Relaxed structures: amorphous SiO2/HfO2 with an oxide layer of 75% Ga and 25% Ac

Each slab has the added oxide between SiO2 below and HfO2 above. Learned potentials melted, quenched and relaxed it. DFT then relaxed only its middle, for up to 12 steps.

A slab (Ac2Ga6Hf24O108Si24), relaxed in r2SCAN:
164
Lattice="10.5 0 0 0 10.5 0 0 0 30" pbc="T T F"
O 4.485 0.013 5.304
O 4.401 7.62 5.366
O 4.502 2.638 5.85
O 2.312 8.982 5.944
Si 3.951 9.093 5.902
O 3.802 5.15 6.046
Si 5.057 1.201 6.301
O 6.688 1.162 6.465
Si 4.222 6.594 6.647
O 2.048 3.235 6.678
Si 3.596 3.694 6.694
O 0.42 6.954 7.08
Si 1.615 8.083 7.153
O 10.227 4.294 7.303
O 8.996 0.065 7.352
O 5.656 6.439 7.389
O 4.698 9.013 7.366
O 8.428 6.353 7.579
O 2.917 7.122 7.562
Si 7.608 0.792 7.782
O 4.47 0.941 7.818
Si 0.862 3.185 7.778
Si 9.959 5.845 7.819
O 0.477 1.61 7.961
O 0.916 9.347 7.954
Si 10.395 0.1 8.215
O 4.059 3.789 8.242
Si 6.963 6.134 8.281
Si 5.059 10.08 8.514
O 6.933 4.547 8.572
O 8.03 2.126 8.653
O 6.671 10.283 8.68
O 1.39 3.783 9.205
O 10.302 5.844 9.4
Si 7.266 3.313 9.491
Si 4.389 3.263 9.723
O 9.98 0.01 9.79
O 5.876 2.542 9.89
O 7.079 6.591 9.899
O 4.403 10.046 9.964
O 3.392 2.109 10.194
Si 0.889 4.941 10.227
O 2.202 5.799 10.539
O 1.953 0.069 10.619
O 4.511 4.593 10.604
O 7.891 4.095 10.757
Si 3.417 0.627 10.871
Si 0.435 10.363 11.122
Si 7.559 5.65 11.209
Si 3.526 5.581 11.443
Ac 6.523 0.38 11.629
O 0.236 4.434 11.617
O 0.354 8.826 11.605
O 4.15 7.029 11.656
O 8.88 6.205 11.944
O 4.189 0.643 12.244
O 0.084 0.854 12.305
O 6.453 5.614 12.419
O 7.842 1.861 12.601
Si 10.159 5.519 12.712
O 3.203 4.728 12.791
O 0.799 6.652 12.837
Si 0.892 8.242 13.008
Ga 4.161 7.988 13.176
O 5.711 9.016 13.239
O 8.173 9.73 13.257
Ga 9.162 0.966 13.4
O 2.451 8.607 13.428
Si 6.354 6.036 13.983
Si 3.251 3.805 14.107
Si 7.129 8.822 14.076
O 2.01 2.817 14.244
O 9.869 4.984 14.195
O 4.678 2.959 14.255
O 7.425 7.228 14.281
O 0.13 8.859 14.3
O 4.868 6.627 14.354
O 6.607 4.756 14.984
O 9.748 1.522 15.121
O 6.775 1.974 15.291
Si 5.865 3.317 15.311
O 3.304 4.701 15.438
O 6.824 9.486 15.513
O 2.138 0.349 15.58
O 1.465 6.807 15.613
Hf 1.588 8.926 15.685
Ga 0.109 5.524 15.793
O 3.586 8.531 15.802
Hf 1.169 2.102 15.892
Ac 4.568 0.306 16.046
Hf 3.495 6.525 16.137
Ga 8.346 1.962 16.235
O 0.414 3.86 16.682
O 5.415 3.425 16.877
O 9.402 5.863 17.182
Ga 7.505 9.422 17.179
O 8.25 3.433 17.289
O 2.745 2.632 17.356
O 4.93 5.872 17.422
O 9.065 8.625 17.522
O 8.319 0.636 17.553
O 0.626 1.141 17.732
O 2.418 5.782 17.744
O 1.25 8.784 17.706
Hf 6.872 4.871 17.871
O 5.973 9.774 17.986
O 3.568 0.167 18.189
Hf 3.785 4.215 18.174
Hf 9.931 4.038 18.513
O 6.942 6.859 18.494
Hf 10.237 10.031 18.588
Hf 8.992 7.023 18.821
O 3.88 8.005 18.899
Hf 2.309 1.422 19.003
Hf 1.911 7.26 19.181
Ga 7.667 1.138 19.319
O 5.618 4.462 19.305
O 8.362 4.999 19.394
O 0.146 5.89 19.547
O 8.994 2.389 19.623
Hf 4.892 9.823 19.636
O 5.92 1.366 19.707
Hf 5.127 6.588 19.703
O 0.034 8.385 19.822
O 3.541 2.84 19.948
O 0.894 3.292 19.866
O 8.62 10.118 19.92
O 3.254 5.456 19.961
O 0.793 0.556 20.287
O 3.381 0.403 20.633
O 5.852 8.282 20.62
O 8.477 7.323 20.838
O 2.527 7.767 20.988
Hf 10.086 2.189 21.319
Hf 2.363 4.084 21.263
Hf 4.928 2.029 21.537
Hf 9.681 5.761 21.649
Hf 9.537 9.142 21.634
O 5.517 5.994 21.66
O 5.729 0.115 21.796
O 1.184 5.485 21.941
Hf 2.087 0.394 22.175
O 9.277 3.819 22.222
O 9.236 0.651 22.318
O 1.335 2.322 22.348
Hf 6.95 7.437 22.257
O 3.969 3.946 22.45
O 6.757 2.526 22.513
O 0.802 9.449 22.479
O 10.215 7.36 22.727
Hf 1.807 7.518 22.731
O 7.892 9.116 22.874
O 3.804 1.137 22.999
O 8.013 5.859 22.963
Hf 7.525 0.775 23.434
O 2.924 9.25 23.431
Hf 4.843 9.701 23.413
Hf 4.611 5.659 23.473
Hf 7.649 3.902 23.648
O 5.409 7.73 23.583
O 2.857 6.391 23.975
O 5.995 4.66 24.447
O 6.083 0.083 24.603
O 8.248 2.246 24.552

A slab (Ac2Ga6Hf24O108Si24), relaxed in r2SCAN:
164
Lattice="10.5 0 0 0 10.5 0 0 0 29" pbc="T T F"
O 0.985 2.749 5.226
O 1.237 5.369 5.353
O 4.037 5.784 5.424
O 2.121 0.061 5.6
O 10.129 0.573 5.601
O 2.299 7.861 5.578
O 9.185 4.072 5.809
Si 1.067 1.28 5.935
Si 0.334 4.105 5.923
O 6.572 4.59 5.912
Si 2.515 6.272 5.901
O 8.583 8.67 5.905
O 7.373 2.01 5.988
O 6.233 7.219 5.972
Si 5.492 5.781 6.238
Si 7.741 3.559 6.44
O 6.373 9.893 6.445
Si 1.964 9.177 6.475
Si 9.562 9.841 6.513
Si 7.108 8.425 6.604
Si 7.122 0.737 7.003
O 0.416 9.106 7.025
O 8.574 0.166 7.53
O 1.441 1.63 7.504
O 0.587 4.054 7.524
O 2.531 6.176 7.518
O 5.068 5.57 7.798
O 2.905 9.26 7.801
O 7.752 3.458 8.095
O 3.155 3.699 8.069
Si 1.657 3.068 8.24
O 7.347 8.009 8.164
O 6.284 1.317 8.26
Si 3.575 5.255 8.353
Si 7.079 2.428 9.155
Si 2.736 9.609 9.393
Si 6.775 7.582 9.633
O 1.427 0.022 9.709
O 1.286 2.744 9.77
O 5.188 7.892 9.823
O 3.577 5.71 9.895
O 6.852 5.988 9.89
O 8.13 1.607 10.07
O 6.251 3.428 10.101
O 2.628 8.183 10.148
O 3.948 10.446 10.133
Si 3.865 7.208 10.516
Si 1.241 1.359 10.62
O 7.723 8.3 10.707
Si 6.85 4.735 10.864
O 8.408 4.569 11.3
O 10.346 1.211 11.39
Si 8.756 1.174 11.479
Si 3.892 0.655 11.604
O 2.456 1.464 11.693
O 5.118 1.656 11.827
O 3.985 7.051 12.099
O 5.895 4.752 12.2
Si 8.227 8.689 12.201
O 8.214 10.339 12.152
O 9.805 8.227 12.339
O 8.348 2.383 12.579
Si 9.095 3.953 12.621
O 0.152 3.844 12.721
Ga 5.135 3.054 12.941
O 3.824 10.121 12.863
Ga 4.458 5.671 13.101
O 7.182 8.082 13.261
O 3.654 4.035 13.421
O 1.288 9.752 13.409
Si 0.329 8.427 13.611
O 8.457 4.7 13.912
O 1.361 7.224 14.037
Si 2.723 10.143 14.056
Ga 7.635 1.896 14.303
O 6.086 2.895 14.48
Ac 1.408 3.369 14.649
O 7.103 0.257 14.747
O 4.976 6.378 14.743
Ga 6.487 7.494 14.82
O 9.815 8.696 14.811
O 2.704 1.095 14.863
O 9.248 2.267 15.138
O 3.166 9.208 15.328
Si 8.544 5.089 15.479
O 8.02 6.628 15.579
Hf 2.58 7.104 15.644
O 2.609 5.156 15.698
O 10.026 5.045 16.179
O 5.803 8.488 16.25
Ga 9.597 7.716 16.284
O 7.625 4.122 16.411
Ac 4.991 4.287 16.579
Hf 6.887 10.208 16.551
Hf 3.246 0.532 16.84
Ga 8.655 2.596 16.82
O 1.054 7.895 16.774
O 8.438 8.991 17.003
O 5.289 0.85 17.303
O 3.119 2.535 17.387
O 1.441 0.363 17.646
O 3.401 6.874 17.618
O 7.941 1.13 17.654
O 10.015 2.887 18
O 6.044 6.193 17.97
O 9.517 6.954 18.047
Hf 5.097 8.037 18.223
O 3.467 9.4 18.159
Hf 10.053 4.972 18.364
Hf 1.444 8.975 18.397
O 6.261 3.36 18.638
O 6.581 9.443 18.765
Hf 8.473 8.509 18.944
O 1.432 4.694 19.059
Hf 6.241 1.476 19.164
O 10.09 9.741 19.165
Hf 2.814 2.952 19.313
O 4.062 4.537 19.34
Hf 9.886 1.263 19.356
O 8.47 4.68 19.393
Hf 2.849 6.146 19.492
Hf 6.613 5.234 19.613
O 1.371 7.533 19.826
O 4.403 1.87 19.944
O 8.085 1.766 20.036
O 1.085 2.044 19.993
O 7.695 7.109 20.019
O 4.535 7.253 19.99
O 2.775 0.658 21.63
O 6.284 0.661 21.628
O 9.785 0.661 21.624
O 2.772 5.91 21.632
O 6.282 5.915 21.628
O 9.779 5.914 21.635
O 2.777 3.182 21.83
O 6.28 3.186 21.82
O 9.778 3.188 21.822
O 2.787 8.435 21.827
O 6.287 8.438 21.819
O 9.79 8.436 21.827
Hf 1.026 2.068 22.113
Hf 4.53 2.07 22.116
Hf 8.031 2.07 22.109
Hf 1.036 7.318 22.121
Hf 4.536 7.321 22.114
Hf 8.036 7.321 22.115
Hf 2.778 4.653 23.216
Hf 6.281 4.655 23.21
Hf 9.779 4.654 23.215
Hf 2.788 9.903 23.216
Hf 6.289 9.903 23.211
Hf 9.789 9.906 23.211
O 1.031 0.692 23.585
O 4.533 0.695 23.584
O 8.04 0.695 23.579
O 1.024 3.501 23.642
O 4.532 3.505 23.641
O 8.028 3.504 23.638
O 1.03 5.943 23.592
O 4.529 5.945 23.582
O 8.027 5.947 23.587
O 1.041 8.751 23.648
O 4.543 8.753 23.642
O 8.036 8.754 23.64

A slab (Ac2Ga6Hf24O108Si24), relaxed in r2SCAN:
164
Lattice="10.5 0 0 0 10.5 0 0 0 29" pbc="T T F"
O 5.09 1.649 5.39
O 2.459 2.173 5.406
O 3.092 10.142 5.373
O 7.808 2.2 5.655
O 2.63 7.328 5.68
Si 3.602 1.123 5.875
O 6.095 4.151 5.917
O 10.441 2.784 5.97
O 9.418 0.23 6.133
Si 6.279 2.517 6.107
O 2.141 4.635 6.063
O 0.182 6.115 6.125
Si 3.26 8.761 6.223
Si 1.507 3.139 6.302
Si 9.194 1.832 6.431
O 4.846 8.746 6.446
Si 1.749 6.162 6.456
O 8.343 5.433 6.562
O 9.32 8.074 6.69
Si 6.777 5.261 6.907
O 6.265 6.781 6.862
O 7.219 9.412 6.985
Si 9.443 6.507 7.061
Si 8.832 9.543 7.086
Si 6.088 8.315 7.352
O 3.617 1.126 7.506
O 6.202 2.205 7.706
O 2.619 8.9 7.701
O 1.699 2.822 7.897
O 8.988 1.961 8.056
O 1.749 6.509 8.063
O 6.53 4.688 8.407
Si 3.077 2.262 8.533
O 4.138 3.494 8.633
O 9.324 9.931 8.585
O 9.465 6.393 8.693
Si 5.746 3.326 8.784
Si 2.61 7.685 8.775
O 5.972 8.357 8.985
O 3.969 6.852 9.089
Si 9.406 0.936 9.24
O 0.335 1.134 9.914
O 2.823 1.729 10.032
Si 5.198 7.374 10.04
Si 9.345 5.812 10.18
O 1.875 8.016 10.155
O 6.152 2.898 10.307
O 8.348 1.266 10.411
O 8.568 4.543 10.675
O 5.881 6.121 10.705
O 0.36 5.863 10.764
Si 1.582 1.207 10.941
O 8.565 7.059 10.995
Si 7.121 1.943 11.157
Si 1.263 7.064 11.303
O 4.782 8.356 11.3
O 1.923 10.303 11.584
O 6.299 0.685 11.754
O 0.203 8.22 12.046
O 8.175 9.322 12.125
O 1.265 2.215 12.201
Si 9.074 8.007 12.179
Ac 7.046 5.291 12.431
O 2.231 6.515 12.412
O 7.56 2.753 12.549
Si 7.031 10.228 12.824
Si 4.685 8.415 12.901
Ga 1.532 9.459 13.121
O 3.225 8.807 13.428
O 8.768 7.181 13.546
O 5.816 9.437 13.515
O 5.09 7.039 13.735
Si 0.831 2.021 13.751
O 7.881 0.565 13.917
O 9.788 2.533 13.874
Si 8.224 2.146 13.975
O 0.866 0.391 14.147
O 4.589 3.79 14.637
Ac 2.664 6.604 14.692
O 0.841 8.397 14.698
O 1.851 2.74 14.776
Ga 9.752 7.425 15.08
O 7.464 2.783 15.216
O 6.997 5.562 15.215
Ga 5.894 6.997 15.551
Ga 6.152 4.002 15.653
O 4.428 1.032 15.764
Ga 0.228 10.125 15.801
Hf 3.536 2.726 15.864
O 3.643 8.646 15.97
O 9.82 5.922 16.068
O 9.261 8.909 16.061
O 9.693 1.095 16.197
O 6.415 8.678 16.151
Ga 5.045 9.905 16.168
O 4.461 6.081 16.337
O 5.176 3.689 17.244
O 1.411 10.09 17.327
O 2.475 3.727 17.492
O 7.064 0.249 17.55
O 1.99 6.841 17.567
O 7.203 6.86 17.608
Hf 8.626 1.631 17.677
O 7.893 3.604 17.717
Hf 8.757 5.496 17.672
Hf 8.07 8.851 17.667
Hf 2.999 8.708 17.802
Hf 3.658 5.395 18.008
O 4.519 9.975 18.127
O 9.522 7.417 18.5
O 9.353 10.216 18.621
O 10.331 2.089 18.705
O 4.288 7.363 18.714
O 10.355 4.963 18.806
Hf 1.249 3.436 19.126
Hf 6.241 3.487 19.115
Hf 0.707 0.187 19.158
Hf 0.767 6.814 19.186
Hf 5.928 0.327 19.272
O 4.959 1.984 19.325
Hf 6.116 6.865 19.318
O 4.995 5.088 19.438
O 1.746 8.766 19.594
O 7.012 8.765 19.58
O 2.089 1.671 19.704
O 7.495 1.774 19.668
O 2.224 5.267 19.695
O 7.496 5.295 19.697
O 0.943 0.009 21.326
O 6.192 0.004 21.338
O 0.938 3.504 21.326
O 6.188 3.498 21.34
O 0.94 7.006 21.328
O 6.189 6.995 21.339
O 3.472 0.003 21.522
O 8.72 0.002 21.532
O 3.468 3.508 21.524
O 8.715 3.499 21.54
O 3.469 7.006 21.524
O 8.718 7.001 21.535
Hf 7.603 1.749 21.826
Hf 2.354 1.755 21.805
Hf 7.603 5.25 21.826
Hf 2.353 5.256 21.808
Hf 2.355 8.756 21.808
Hf 7.607 8.751 21.822
Hf 4.938 0.002 22.919
Hf 10.195 0.002 22.917
Hf 4.936 3.503 22.92
Hf 10.195 3.5 22.918
Hf 4.937 7.002 22.92
Hf 10.193 7.002 22.918
O 6.233 1.749 23.299
O 0.991 1.755 23.284
O 3.791 1.754 23.335
O 6.234 5.247 23.299
O 0.989 5.253 23.285
O 3.791 5.256 23.339
O 9.049 5.253 23.348
O 0.989 8.757 23.283
O 3.79 8.754 23.342
O 6.233 8.751 23.289
O 9.047 8.753 23.348
O 9.048 1.749 23.352

A slab (Ac2Ga6Hf24O108Si24), relaxed in r2SCAN:
164
Lattice="10.5 0 0 0 10.5 0 0 0 29" pbc="T T F"
O 4.387 8.602 5.272
O 2.157 7.042 5.412
O 7.006 9.18 5.437
O 1.742 9.541 5.49
O 4.971 0.527 5.683
O 9.665 8.575 5.7
Si 2.89 8.423 5.848
Si 5.517 9.542 5.989
O 5.868 2.868 6.127
O 10.315 5.756 6.092
O 10.125 0.453 6.22
O 2.182 4.626 6.152
O 7.888 6.806 6.196
O 8.047 4.34 6.297
Si 8.16 8.385 6.271
Si 0.329 9.527 6.31
O 3.144 2.26 6.435
Si 1.388 6 6.39
Si 4.702 1.822 6.594
O 0.4 2.81 6.611
Si 8.85 5.644 6.761
Si 1.938 3.24 6.915
Si 7.188 3.207 7.019
Si 9.874 1.693 7.192
O 8.286 2.009 7.174
O 3.113 8.473 7.465
O 5.635 9.435 7.602
O 0.643 9.047 7.848
O 1.496 6.551 7.921
O 8.072 8.752 7.865
O 4.987 1.571 8.186
O 8.966 5.626 8.384
Si 1.843 8.073 8.389
O 1.97 3.516 8.5
O 6.578 3.609 8.488
O 10.328 1.296 8.677
Si 6.776 9.222 8.729
Si 5.46 2.664 9.296
O 6.495 7.778 9.427
O 7.309 10.387 9.731
O 2.097 8.468 9.917
Si 2.355 2.891 9.98
O 4.011 2.972 10.01
Si 8.979 5.883 9.991
Si 10.477 0.928 10.214
O 4.101 6.892 10.274
O 1.526 1.493 10.399
O 6.386 2.167 10.546
O 9.306 7.425 10.481
O 7.555 5.373 10.583
Si 5.434 7.72 10.612
O 10.085 4.915 10.688
O 10.297 9.894 10.698
Si 7.545 1.034 10.846
O 9.084 1.586 10.863
O 1.783 6.24 10.979
Si 2.767 7.472 11.015
O 5.139 9.24 10.992
O 1.879 3.754 11.247
Si 0.951 5.026 11.539
Si 9.847 8.559 11.519
Si 6.81 5.504 12.011
O 6.04 6.972 11.959
O 5.836 4.255 12.328
O 7.073 0.793 12.394
O 0.548 8.053 12.426
O 3.138 8.096 12.48
O 8.71 8.915 12.693
O 0.733 5.204 13.116
Hf 6.134 2.458 13.157
O 7.901 5.645 13.185
Ac 5.415 9.377 13.259
Ga 1.748 8.433 13.714
O 4.702 1.323 13.949
Si 9.11 9.074 14.295
O 0.095 9.727 14.547
O 7.295 3.025 14.554
Si 0.959 5.494 14.681
Ga 7.467 6.512 14.661
O 6.18 7.745 14.913
O 1.464 7.059 15.032
O 2.863 9.285 14.978
O 7.979 9.97 14.998
O 9.015 7.622 15.092
O 2.142 4.565 15.242
O 1.885 1.416 15.275
O 10.005 5.215 15.366
Hf 3.846 0.582 15.721
Ga 0.29 0.649 15.798
O 9.613 1.989 16.046
Hf 8.519 3.588 16.02
Ga 2.223 3.032 16.111
Ga 6.85 9.017 16.12
O 5.548 10.227 16.109
O 7.56 5.566 16.248
O 3.875 2.268 16.793
Hf 2.074 8.403 16.778
Hf 9.236 6.479 16.982
O 0.715 10.101 17.31
O 3.3 9.9 17.43
O 7.13 3.327 17.533
O 0.338 7.604 17.594
O 7.6 8.142 17.553
O 9.718 4.611 17.657
O 1.621 2.978 17.806
O 4.075 4.535 17.985
O 3.213 7.336 18.027
Ga 5.97 4.51 18.31
Hf 3.576 2.576 18.837
O 4.961 1.044 19.033
O 10.013 1.727 19.01
Hf 0.267 3.773 19.099
O 5.823 6.204 19.054
O 1.354 5.85 19.215
O 8.929 6.62 19.188
Hf 0.528 0.137 19.274
Hf 3.374 5.798 19.284
Hf 3.863 9.968 19.32
Ac 7.471 1.788 19.408
Hf 7.127 7.597 19.399
O 2.379 0.971 19.484
Hf 0.217 7.404 19.629
O 5.507 3.499 19.848
O 1.867 8.904 19.881
O 5.631 8.94 19.884
O 9.451 9.186 19.866
O 8.984 3.724 20.04
O 2.355 3.84 19.986
O 0.354 0.032 21.547
O 3.853 0.027 21.547
O 7.348 0.03 21.55
O 0.346 5.28 21.551
O 3.847 5.281 21.552
O 7.349 5.278 21.552
O 0.347 2.755 21.745
O 3.85 2.753 21.738
O 7.345 2.752 21.742
O 0.344 8.004 21.746
O 3.848 8.002 21.748
O 7.352 8 21.739
Hf 2.098 3.87 22.031
Hf 5.596 3.872 22.033
Hf 9.096 3.87 22.033
Hf 2.097 9.118 22.03
Hf 5.6 9.118 22.032
Hf 9.097 9.12 22.03
Hf 0.349 1.283 23.131
Hf 3.85 1.282 23.129
Hf 7.346 1.285 23.134
Hf 0.343 6.532 23.136
Hf 3.844 6.532 23.138
Hf 7.348 6.534 23.135
O 2.095 5.237 23.507
O 5.594 5.24 23.508
O 9.095 5.24 23.506
O 2.102 10.487 23.502
O 5.601 10.489 23.504
O 9.101 10.493 23.499
O 2.102 2.428 23.554
O 5.595 2.433 23.561
O 9.095 2.433 23.56
O 2.091 7.679 23.56
O 5.6 7.681 23.559
O 9.093 7.684 23.566

A slab (Ac2Ga6Hf24O108Si24), relaxed in r2SCAN:
164
Lattice="10.5 0 0 0 10.5 0 0 0 29" pbc="T T F"
O 1.002 2.716 5.329
O 2.104 0.169 5.391
O 9.487 4.816 5.446
O 2.278 7.878 5.351
O 1.642 5.239 5.457
O 3.65 2.209 5.594
O 10.461 9.365 5.653
Si 2.14 1.703 5.944
Si 0.465 4.179 5.871
Si 1.547 9.244 5.933
O 4.192 6.049 6.036
O 9.032 7.354 6.037
O 7.857 9.764 6
O 6.905 5.936 6.094
Si 2.596 6.413 6.056
O 5.622 3.816 6.193
Si 8.516 5.862 6.307
O 6.033 1.217 6.366
Si 4.952 2.414 6.542
Si 9.152 8.893 6.465
Si 5.515 5.344 6.709
Si 6.982 0.121 7.068
O 0.287 3.91 7.461
O 1.738 9.137 7.536
O 2.01 1.713 7.58
O 2.138 6.531 7.611
O 8.753 5.523 7.871
O 6.092 9.52 7.898
O 8.085 0.843 8.051
O 4.447 2.524 8.092
O 9.304 9.105 8.1
O 5.449 5.414 8.345
Si 2.284 7.912 8.433
O 3.814 0.083 8.46
Si 3.244 1.565 8.622
Si 9.769 4.477 8.561
O 3.886 8.082 8.682
Si 4.805 9.402 8.869
Si 8.667 10.244 9.2
O 8.797 3.387 9.257
O 0.008 5.387 9.624
O 1.539 7.927 9.851
O 2.557 1.933 9.998
Si 5.417 5.202 9.957
O 7.944 9.192 10.148
O 9.627 0.556 10.25
O 6.434 3.973 10.333
Ac 9.38 7.274 10.401
O 5.282 9.303 10.416
Si 8.016 3.688 10.641
O 3.964 4.843 10.562
O 5.79 6.664 10.63
O 8.413 5.087 11.386
Si 2.02 7.609 11.399
Si 5.164 7.994 11.38
Si 2.24 2.05 11.565
O 8.509 2.481 11.619
O 1.841 6.037 11.64
Si 9.639 1.278 11.727
O 3.55 7.986 11.7
O 0.751 1.5 11.929
Si 3.013 4.93 11.887
O 2.207 3.564 12.053
O 0.778 8.333 12.125
O 3.571 1.366 12.189
O 5.916 8.037 12.827
O 9.139 0.541 13.122
Ga 8.811 5.093 13.174
O 3.774 5.323 13.241
O 9.088 7.019 13.162
O 5.445 0.153 13.524
Si 4.502 1.439 13.528
O 10.117 4.045 13.643
O 5.44 2.741 13.8
Ga 7.282 7.199 13.832
Ga 0.2 7.783 13.803
O 7.114 5.364 14.014
O 1.753 7.272 14.606
Ga 5.755 9.296 14.595
O 0.039 9.454 14.608
Si 9.683 0.375 14.662
O 3.301 1.273 14.658
Ga 2.82 5.766 14.756
O 0.11 1.626 15.126
O 7.208 8.413 15.107
Hf 6.329 3.869 15.224
O 1.866 4.185 15.252
Hf 10.159 3.683 15.538
Ga 2.871 2.744 15.646
O 8.116 3.23 15.559
O 9.669 5.719 15.792
Ac 2.129 9.79 15.82
O 4.25 6.084 15.891
O 8.696 0.017 15.958
O 4.557 9.326 16.007
O 4.589 3.2 16.227
O 2.499 1.831 17.246
Si 9.331 9.848 17.33
O 6.38 4.609 17.388
O 1.267 7.676 17.375
O 0.307 0.021 17.476
Hf 10.244 6.343 17.517
O 0.478 4.386 17.59
O 6.245 7.795 17.629
O 9.145 8.206 17.568
Hf 4.901 6.077 17.707
O 5.536 0.894 17.924
Hf 4.888 9.37 17.985
Hf 4.397 2.657 18.174
O 3.592 4.65 18.405
O 2.976 9.908 18.411
O 3.884 7.592 18.644
O 8.364 10.16 18.616
O 8.272 2.646 18.788
O 8.649 6.036 18.873
Hf 1.583 0.925 19.022
Hf 7.427 4.404 19.124
Hf 7.53 7.836 19.078
Hf 7.13 1.106 19.189
Hf 1.739 4.172 19.152
Hf 2.003 8.048 19.156
O 3.031 2.413 19.552
O 5.877 2.834 19.639
O 6.152 6.127 19.618
O 1.013 6.15 19.555
O 0.548 2.569 19.658
O 6.109 9.512 19.654
O 0.812 9.603 19.747
O 1.942 0.878 21.288
O 7.189 0.874 21.276
O 1.945 4.376 21.294
O 7.192 4.381 21.278
O 1.942 7.871 21.287
O 7.19 7.873 21.282
O 4.662 0.867 21.476
O 9.918 0.877 21.477
O 4.668 4.37 21.485
O 9.919 4.373 21.482
O 4.666 7.867 21.482
O 9.917 7.875 21.476
Hf 0.535 2.625 21.776
Hf 5.779 2.619 21.759
Hf 0.536 6.124 21.773
Hf 5.784 6.12 21.77
Hf 0.533 9.624 21.767
Hf 5.78 9.62 21.765
Hf 3.198 0.866 22.872
Hf 8.445 0.874 22.861
Hf 3.201 4.367 22.878
Hf 8.445 4.373 22.864
Hf 3.198 7.866 22.873
Hf 8.448 7.874 22.864
O 7.154 2.626 23.227
O 1.906 6.126 23.249
O 7.155 6.125 23.243
O 1.906 9.623 23.239
O 7.154 9.63 23.234
O 1.906 2.619 23.251
O 4.35 2.614 23.295
O 9.593 2.623 23.297
O 4.349 6.116 23.3
O 9.595 6.126 23.291
O 4.349 9.616 23.298
O 9.595 9.624 23.29

A slab (Ac2Ga6Hf24O108Si24), relaxed in r2SCAN:
164
Lattice="10.5 0 0 0 10.5 0 0 0 29" pbc="T T F"
O 3.56 4.599 5.314
O 1.228 3.155 5.517
O 5.62 2.829 5.64
O 6.222 5.467 5.568
O 1.014 5.761 5.667
O 0.452 0.403 5.911
O 6.392 0.08 6.025
Si 5.069 4.354 5.96
Si 2.032 4.522 5.965
O 8.871 6.285 5.981
O 6.923 8.059 6.089
O 0.21 8.219 6.171
Si 7.275 6.494 6.323
Si 0.953 1.858 6.478
Si 10.4 6.647 6.468
Si 6.131 1.59 6.592
Si 10.399 9.663 6.844
Si 7.186 9.444 6.904
O 8.786 9.761 7.014
O 2.431 1.623 7.087
O 7.603 1.926 7.151
O 10.278 2.245 7.532
O 4.848 4.446 7.567
O 2.263 4.556 7.577
O 5.017 1.381 7.745
O 8.531 4.134 7.907
O 7.056 6.276 7.914
Si 8.781 2.547 8.039
O 0.083 6.417 8.078
Si 3.51 1.493 8.279
O 0.661 9.747 8.29
O 6.623 9.384 8.439
Si 3.548 4.322 8.536
Si 7.683 5.137 8.845
O 3.064 0.186 9.088
O 3.448 2.837 9.184
Si 1.415 0.124 9.5
O 8.578 2.179 9.58
Si 10.328 6.064 9.642
O 6.491 4.517 9.707
O 3.619 5.347 9.785
O 0.875 1.553 9.911
O 8.775 5.729 9.892
Si 7.177 9.284 9.94
O 8.803 9.539 10.194
O 0.149 7.442 10.368
O 6.901 7.804 10.524
O 0.614 4.949 10.624
O 5.938 2.191 10.729
O 6.173 10.214 10.742
Si 10.098 8.823 10.942
O 0.9 9.786 10.88
Si 6.383 3.666 11.054
Si 4.041 5.461 11.333
Ac 9.627 1.871 11.541
O 4.72 6.873 11.628
Si 6.09 0.941 11.765
O 5.126 4.372 11.894
Si 6.165 7.531 11.929
O 7.639 3.85 12.054
Si 1.167 4.86 12.17
O 2.731 5.301 12.275
O 4.535 0.971 12.413
O 9.628 8.501 12.46
O 7.4 1.062 12.649
O 7.276 6.487 12.635
O 0.994 3.429 12.924
O 5.9 8.697 12.968
O 0.458 5.955 13.193
Ga 6.905 4.76 13.537
Hf 9.096 6.887 13.468
Si 3.879 1.252 13.828
O 2.293 0.751 14.093
O 3.583 2.816 14.337
O 2.293 7.923 14.305
O 6.205 3.22 14.427
O 8.525 5.064 14.451
O 5.681 5.744 14.706
O 8.133 8.162 14.804
O 4.947 0.62 14.875
Ga 1.892 9.594 14.881
O 10.083 2.235 14.952
Hf 1.611 2.878 15.043
Ga 4.72 4.245 15.152
Hf 1.582 6.325 15.152
Ac 5.532 8.419 15.165
O 10.29 7.188 15.345
O 10.417 9.756 15.3
O 7.633 0.434 15.618
Ga 9.334 3.943 15.607
Ga 9.365 0.781 15.728
O 0.574 4.504 15.683
Si 9.402 8.475 15.742
Hf 6.284 1.785 15.775
O 3.062 4.896 15.769
O 3.27 9.552 16.075
O 1.871 2.131 16.9
O 8.132 3.254 16.86
O 5.487 3.663 16.904
O 1.986 6.845 17.181
O 8.997 8.679 17.259
O 5.137 1.273 17.423
O 8.558 6.02 17.392
O 5.066 6.302 17.451
O 9.476 0.821 17.587
Hf 6.832 5.158 17.571
Ga 3.314 5.512 17.658
O 5.403 9.147 17.682
Hf 3.69 10.373 17.784
O 1.446 9.889 17.851
Si 0.035 10.41 18.466
O 3.35 3.931 18.644
Hf 8.656 2.585 18.825
Hf 1.685 2.748 18.825
O 10.396 3.583 18.763
Hf 8.893 7.419 18.831
Hf 5.223 2.621 18.876
Hf 1.64 7.959 18.938
Hf 5.044 7.723 18.957
O 6.96 3.95 19.106
O 3.406 9.004 19.233
O 3.434 1.395 19.337
O 6.929 6.774 19.291
O 10.241 9.075 19.344
O 6.969 1.444 19.377
O 3.336 6.541 19.375
O 0.088 6.568 19.386
O 0.25 1.171 19.481
O 1.711 2.502 21.042
O 5.213 2.506 21.039
O 8.705 2.509 21.043
O 1.727 7.751 21.035
O 5.22 7.755 21.035
O 8.713 7.756 21.042
O 1.719 5.224 21.235
O 5.219 5.227 21.238
O 8.719 5.23 21.245
O 1.716 10.476 21.231
O 5.22 10.479 21.23
O 8.718 10.479 21.234
Hf 3.467 1.093 21.52
Hf 6.967 1.098 21.522
Hf 10.466 1.092 21.524
Hf 3.471 6.343 21.521
Hf 6.968 6.346 21.527
Hf 10.471 6.34 21.525
Hf 1.717 3.756 22.628
Hf 5.216 3.756 22.627
Hf 8.715 3.757 22.632
Hf 1.721 9.004 22.62
Hf 5.22 9.008 22.62
Hf 8.718 9.009 22.625
O 3.466 2.462 22.994
O 6.96 2.464 23
O 10.461 2.46 22.998
O 3.475 7.713 22.993
O 6.965 7.715 22.999
O 10.476 7.71 22.992
O 3.468 10.155 23.045
O 6.97 10.158 23.048
O 3.465 4.906 23.053
O 6.966 4.907 23.057
O 10.471 4.902 23.057
O 10.469 10.151 23.051
